Relaxed structures: Hf5N4

In Hf5N4, one Hf atom in 20 (site 1 of 3) was replaced by Ti, Zr or Ta. All runs used one cell of 36 atoms, in which the atoms and the lattice relaxed.

Hf5N4 (R-3m), relaxed in HSE03:
{"group": "R-3m", "cell": {"a": 3.19, "c": 39.388}, "sites": [["Hf", "3a", 0, 0, 0], ["Hf", "6c", 0, 0, 0.1999], ["Hf", "6c", 0, 0, 0.4009], ["N", "6c", 0, 0, 0.0986], ["N", "6c", 0, 0, 0.3001]]}

Ti substituting for Hf (site 1 of 3) in Hf5N4 (R-3m), 1 in 20, relaxed in r2SCAN:
{"group": "R-3m", "cell": {"a": 6.36, "c": 39.313}, "sites": [["Hf", "6c", 0, 0, 0.1999], ["Hf", "6c", 0, 0, 0.4011], ["Hf", "9e", 0, 0.5, 0], ["Hf", "18h", 0.0001, 0.5001, 0.1996], ["Hf", "18h", 0.0025, 0.5013, 0.5998], ["N", "6c", 0, 0, 0.0984], ["N", "6c", 0, 0, 0.3003], ["N", "18h", 0.0002, 0.5001, 0.9018], ["N", "18h", 0.0007, 0.5003, 0.6995], ["Ti", "3a", 0, 0, 0]]}

Ti substituting for Hf (site 1 of 3) in Hf5N4 (R-3m), 1 in 20, relaxed in PBEsol:
{"group": "R-3m", "cell": {"a": 6.325, "c": 39.032}, "sites": [["Hf", "6c", 0, 0, 0.2003], ["Hf", "6c", 0, 0, 0.4009], ["Hf", "9e", 0, 0.5, 0], ["Hf", "18h", 0.0001, 0.5, 0.2], ["Hf", "18h", 0.0023, 0.5011, 0.5997], ["N", "6c", 0, 0, 0.0991], ["N", "6c", 0, 0, 0.3002], ["N", "18h", 0.0002, 0.5001, 0.0988], ["N", "18h", 0.0025, 0.5012, 0.6994], ["Ti", "3a", 0, 0, 0]]}

Ti substituting for Hf (site 1 of 3) in Hf5N4 (R-3m), 1 in 20, relaxed in HSE06:
{"group": "R-3m", "cell": {"a": 6.357, "c": 39.281}, "sites": [["Hf", "6c", 0, 0, 0.2002], ["Hf", "6c", 0, 0, 0.401], ["Hf", "9e", 0, 0.5, 0], ["Hf", "18h", 0.0002, 0.5001, 0.1997], ["Hf", "18h", 0.0027, 0.5014, 0.5998], ["N", "6c", 0, 0, 0.0984], ["N", "6c", 0, 0, 0.3003], ["N", "18h", 0.0001, 0.5, 0.9019], ["N", "18h", 0.0012, 0.5006, 0.6994], ["Ti", "3a", 0, 0, 0]]}

Zr substituting for Hf (site 1 of 3) in Hf5N4 (R-3m), 1 in 20, relaxed in r2SCAN:
{"group": "R-3m", "cell": {"a": 6.381, "c": 39.457}, "sites": [["Hf", "6c", 0, 0, 0.1997], ["Hf", "6c", 0, 0, 0.4013], ["Hf", "9e", 0, 0.5, 0], ["Hf", "18h", 0.0001, 0.5, 0.1995], ["Hf", "18h", 0.0006, 0.5003, 0.5991], ["N", "6c", 0, 0, 0.0986], ["N", "6c", 0, 0, 0.3], ["N", "18h", 0.0008, 0.5004, 0.9014], ["N", "18h", 0.0053, 0.5026, 0.2995], ["Zr", "3a", 0, 0, 0]]}

Zr substituting for Hf (site 1 of 3) in Hf5N4 (R-3m), 1 in 20, relaxed in PBEsol:
{"group": "R-3m", "cell": {"a": 6.346, "c": 39.169}, "sites": [["Hf", "6c", 0, 0, 0.2], ["Hf", "6c", 0, 0, 0.4012], ["Hf", "9e", 0, 0.5, 0], ["Hf", "18h", 0, 0.5, 0.8001], ["Hf", "18h", 0.0005, 0.5002, 0.5991], ["N", "6c", 0, 0, 0.0993], ["N", "6c", 0, 0, 0.3], ["N", "18h", 0.0006, 0.5003, 0.9007], ["N", "18h", 0.0043, 0.5021, 0.2996], ["Zr", "3a", 0, 0, 0]]}

Zr substituting for Hf (site 1 of 3) in Hf5N4 (R-3m), 1 in 20, relaxed in HSE06:
{"group": "R-3m", "cell": {"a": 6.379, "c": 39.411}, "sites": [["Hf", "6c", 0, 0, 0.1999], ["Hf", "6c", 0, 0, 0.4012], ["Hf", "9e", 0, 0.5, 0], ["Hf", "18h", 0, 0.5, 0.1997], ["Hf", "18h", 0.0006, 0.5003, 0.5991], ["N", "6c", 0, 0, 0.0986], ["N", "6c", 0, 0, 0.3001], ["N", "18h", 0.0006, 0.5003, 0.9014], ["N", "18h", 0.0045, 0.5022, 0.2997], ["Zr", "3a", 0, 0, 0]]}

Ta substituting for Hf (site 1 of 3) in Hf5N4 (R-3m), 1 in 20, relaxed in r2SCAN:
{"group": "R-3m", "cell": {"a": 6.364, "c": 39.389}, "sites": [["Hf", "6c", 0, 0, 0.2], ["Hf", "6c", 0, 0, 0.4013], ["Hf", "9e", 0, 0.5, 0], ["Hf", "18h", 0.0006, 0.5003, 0.1995], ["Hf", "18h", 0.0028, 0.5014, 0.5997], ["N", "6c", 0, 0, 0.0985], ["N", "6c", 0, 0, 0.3002], ["N", "18h", 0.0005, 0.5003, 0.9018], ["N", "18h", 0.0034, 0.5017, 0.3], ["Ta", "3a", 0, 0, 0]]}

Ta substituting for Hf (site 1 of 3) in Hf5N4 (R-3m), 1 in 20, relaxed in PBEsol:
{"group": "R-3m", "cell": {"a": 6.329, "c": 39.117}, "sites": [["Hf", "6c", 0, 0, 0.2003], ["Hf", "6c", 0, 0, 0.401], ["Hf", "9e", 0, 0.5, 0], ["Hf", "18h", 0.0003, 0.5001, 0.1999], ["Hf", "18h", 0.0019, 0.5009, 0.5995], ["N", "6c", 0, 0, 0.0992], ["N", "6c", 0, 0, 0.3001], ["N", "18h", 0.0004, 0.5002, 0.3001], ["N", "18h", 0.0004, 0.5002, 0.0989], ["Ta", "3a", 0, 0, 0]]}

Ta substituting for Hf (site 1 of 3) in Hf5N4 (R-3m), 1 in 20, relaxed in HSE06:
{"group": "R-3m", "cell": {"a": 6.362, "c": 39.362}, "sites": [["Hf", "6c", 0, 0, 0.2004], ["Hf", "6c", 0, 0, 0.4014], ["Hf", "9e", 0, 0.5, 0], ["Hf", "18h", 0.0013, 0.5007, 0.1996], ["Hf", "18h", 0.0033, 0.5016, 0.5998], ["N", "6c", 0, 0, 0.0986], ["N", "6c", 0, 0, 0.3002], ["N", "18h", 0.001, 0.5005, 0.9019], ["N", "18h", 0.0045, 0.5022, 0.3], ["Ta", "3a", 0, 0, 0]]}

Ta substituting for Hf (site 1 of 3) in Hf5N4 (R-3m), 1 in 20, relaxed in HSE03:
{"group": "R-3m", "cell": {"a": 6.365, "c": 39.376}, "sites": [["Hf", "6c", 0, 0, 0.2004], ["Hf", "6c", 0, 0, 0.4013], ["Hf", "9e", 0, 0.5, 0], ["Hf", "18h", 0.0009, 0.5005, 0.1997], ["Hf", "18h", 0.003, 0.5015, 0.5998], ["N", "6c", 0, 0, 0.0986], ["N", "6c", 0, 0, 0.3002], ["N", "18h", 0.0005, 0.5003, 0.9018], ["N", "18h", 0.0035, 0.5018, 0.3001], ["Ta", "3a", 0, 0, 0]]}
